Relaxed structures from a DFT study of a free-standing (101) film of 6 cation layers cut from rutile (P42/mnm) SnO2; at -2% biaxial strain, bare

They can include metastable forms, forms that only their symmetry keeps from distorting, and reference structures, such as a clean host or a free molecule. Many lattices were held, and may come from another functional. Learned potentials proposed many of the starting structures, and made any amorphous part.

A bulk crystal (SnO2), relaxed in r2SCAN+rVV10 with the lattice of the film's plane held:
{"group": "P2_1/c", "cell": {"a": 3.217, "b": 4.653, "c": 5.611, "beta": 122.98}, "sites": [["O", "4e", 0.3115, 0.6956, 0.3071], ["Sn", "2a", 0, 0, 0]]}

A film (24 O and 12 Sn atoms), relaxed in r2SCAN+rVV10:
36
Lattice="4.6529 0 0 0 5.6114 0 0 0 29.2" pbc="T T F"
O 3.848 1.454 7.002
O 3.145 4.26 7.002
Sn 2.502 0.281 7.89
Sn 4.492 3.086 7.89
O 1.469 1.979 8.607
O 0.872 4.785 8.607
O 3.203 0.432 9.794
O 3.79 3.237 9.794
Sn 2.299 2.104 10.543
Sn 0.042 4.91 10.543
O 0.879 0.954 11.376
O 1.462 3.76 11.376
O 3.198 2.188 12.425
O 3.795 4.993 12.425
Sn 4.646 1.042 13.255
Sn 2.348 3.848 13.255
O 0.887 2.697 14.068
O 1.453 5.503 14.068
O 3.78 1.15 15.132
O 3.214 3.956 15.132
Sn 0.021 2.805 15.945
Sn 2.32 5.611 15.945
O 1.469 1.659 16.775
O 0.872 4.465 16.775
O 3.206 0.087 17.823
O 3.788 2.893 17.823
Sn 2.369 1.742 18.657
Sn 4.626 4.548 18.657
O 0.877 0.609 19.406
O 1.465 3.415 19.406
O 3.199 1.867 20.593
O 3.796 4.673 20.593
Sn 0.177 0.76 21.31
Sn 2.166 3.566 21.31
O 0.819 2.393 22.198
O 1.523 5.198 22.198
